Relaxed structures: 4H SiC(11-20) on P63mc CdSe(11-20)

2 cells of SiC(11-20) on 2 of CdSe(11-20), with [1-100] along [1-101]; the film is strained by +3.6% and −4.8% in the plane and +0.8% along its normal. The learned potential PET-MAD placed the film on the substrate, for up to three pairs of terminations. DFT then relaxed up to 6 Å on each side of the interface, with the rest of the substrate held and the rest of the film rigid, and the same atoms of each slab alone.

The strained slab of 4H SiC(11-20) alone (96 C and 96 Si atoms), relaxed in r2SCAN+rVV10:
192
Lattice="7.0487 7.4971 0 -7.0487 7.4971 0 0 0 30.24" pbc="T T F"
C 2.828 4.39 6.543
C 6.352 8.139 6.543
C -1.262 3.779 6.648
C 2.263 7.527 6.648
C -0.695 8.146 6.577
C -3.685 8.81 6.639
C 2.829 11.895 6.577
C -0.161 12.558 6.639
Si -1.742 2.064 6.79
Si 2.302 2.708 6.825
Si -2.566 4.951 6.835
Si 1.782 5.813 6.79
Si 5.826 6.456 6.825
Si 0.959 8.7 6.835
Si -2.008 9.313 6.801
Si 1.516 13.062 6.802
Si 0.352 0.762 8.08
Si -0.187 3.929 8.13
Si 3.876 4.511 8.081
C 0.534 5.651 8.133
C -2.424 6.27 8.132
C -5.395 6.859 8.125
Si -0.766 7.053 8.082
Si -3.751 7.653 8.1
Si 3.338 7.677 8.13
C 4.058 9.4 8.132
C 1.101 10.018 8.132
C -1.871 10.608 8.125
Si 2.758 10.802 8.082
Si -0.226 11.401 8.1
C 1.058 2.498 8.154
C 4.583 6.246 8.155
Si 2.13 2.632 9.712
C -1.209 3.777 9.708
C 2.864 4.366 9.687
Si -2.528 5.169 9.709
Si 1.586 5.794 9.709
Si 5.655 6.381 9.712
C 2.316 7.526 9.708
C -0.659 8.114 9.687
C 6.388 8.115 9.687
C -3.632 8.704 9.695
Si 0.996 8.917 9.709
Si -1.973 9.504 9.704
Si 5.11 9.542 9.709
C 2.865 11.863 9.687
C -0.108 12.453 9.695
Si 1.551 13.252 9.704
Si 0.363 0.759 11.243
Si 3.888 4.508 11.243
C 0.543 5.644 11.247
C -2.423 6.253 11.245
C -5.39 6.839 11.243
Si -0.766 7.048 11.238
Si -3.735 7.643 11.243
C 4.067 9.393 11.247
C 1.101 10.002 11.245
C -1.866 10.587 11.243
Si 2.759 10.797 11.238
Si -0.211 11.392 11.243
C 1.093 2.491 11.255
Si -0.185 3.915 11.251
C 4.618 6.24 11.255
Si 3.34 7.663 11.252
Si 2.133 2.635 12.801
C -1.218 3.765 12.796
C 2.855 4.37 12.802
Si -2.527 5.171 12.789
Si 1.576 5.788 12.795
Si 5.657 6.384 12.801
C 2.306 7.513 12.796
C -0.661 8.121 12.789
C 6.38 8.118 12.802
C -3.625 8.712 12.794
Si 0.997 8.92 12.789
Si -1.97 9.517 12.794
Si 5.101 9.537 12.795
C 2.864 11.869 12.789
C -0.1 12.461 12.794
Si 1.555 13.266 12.794
Si -0.186 3.914 14.344
C 0.544 5.639 14.345
C -2.423 6.247 14.338
C -5.387 6.838 14.343
Si -0.765 7.045 14.338
Si -3.732 7.643 14.343
Si 3.338 7.662 14.344
C 4.068 9.388 14.345
C 1.101 9.995 14.338
C -1.862 10.586 14.343
Si 2.759 10.794 14.338
Si -0.208 11.392 14.343
Si 0.371 0.761 14.35
C 1.093 2.496 14.351
Si 3.895 4.51 14.35
C 4.617 6.244 14.351
Si 2.133 2.635 15.899
C -1.218 3.765 15.894
C 2.855 4.37 15.9
Si -2.527 5.171 15.887
Si 1.576 5.788 15.893
Si 5.657 6.384 15.899
C 2.306 7.513 15.894
C -0.661 8.121 15.887
C 6.38 8.118 15.9
C -3.625 8.712 15.892
Si 0.997 8.92 15.887
Si -1.97 9.517 15.892
Si 5.101 9.537 15.893
C 2.864 11.869 15.887
C -0.1 12.461 15.892
Si 1.555 13.266 15.892
Si 0.371 0.761 17.448
C 1.093 2.496 17.449
Si -0.186 3.914 17.442
Si 3.895 4.51 17.448
C 0.544 5.639 17.443
C -2.423 6.247 17.436
C 4.617 6.244 17.449
C -5.387 6.838 17.441
Si -0.765 7.045 17.436
Si -3.732 7.643 17.441
Si 3.338 7.662 17.442
C 4.068 9.388 17.443
C 1.101 9.995 17.436
C -1.862 10.586 17.441
Si 2.759 10.794 17.436
Si -0.208 11.392 17.441
Si 2.129 2.635 18.996
C -1.218 3.773 18.989
C 2.854 4.37 18.989
Si -2.525 5.174 18.989
Si 1.578 5.792 18.986
Si 5.654 6.383 18.996
C 2.306 7.521 18.989
C -0.661 8.126 18.984
C 6.378 8.118 18.989
C -3.629 8.714 18.987
Si 0.999 8.923 18.989
Si -1.971 9.515 18.989
Si 5.102 9.541 18.986
C 2.863 11.875 18.984
C -0.104 12.463 18.987
Si 1.553 13.263 18.989
Si 0.369 0.757 20.522
C 1.098 2.494 20.55
Si -0.178 3.922 20.523
Si 3.893 4.505 20.522
C 0.555 5.653 20.532
C -2.424 6.247 20.542
C 4.622 6.243 20.55
C -5.396 6.83 20.54
Si -0.763 7.045 20.518
Si -3.739 7.633 20.518
Si 3.347 7.67 20.523
C 4.079 9.401 20.532
C 1.1 9.996 20.542
C -1.872 10.579 20.54
Si 2.762 10.794 20.518
Si -0.215 11.382 20.518
Si 2.117 2.634 22.141
C -1.229 3.779 22.096
C 2.82 4.368 22.087
Si -2.524 5.178 22.137
Si 1.587 5.804 22.108
Si 5.641 6.383 22.141
C 2.295 7.528 22.096
C -0.657 8.146 22.105
C 6.345 8.116 22.087
C -3.636 8.731 22.095
Si 1 8.927 22.137
Si -1.991 9.521 22.131
Si 5.112 9.553 22.108
C 2.867 11.895 22.105
C -0.111 12.479 22.095
Si 1.533 13.269 22.131
Si 0.553 0.829 23.403
Si 0.034 3.944 23.427
Si 4.078 4.578 23.403
Si -0.793 6.815 23.39
Si -3.766 7.419 23.399
Si 3.558 7.692 23.427
Si 2.731 10.563 23.39
Si -0.241 11.167 23.399
C 0.519 5.65 23.584
C -2.442 6.281 23.64
C -5.442 6.928 23.578
C 4.043 9.399 23.584
C 1.082 10.03 23.64
C -1.917 10.677 23.578
C 1.051 2.51 23.665
C 4.576 6.259 23.665
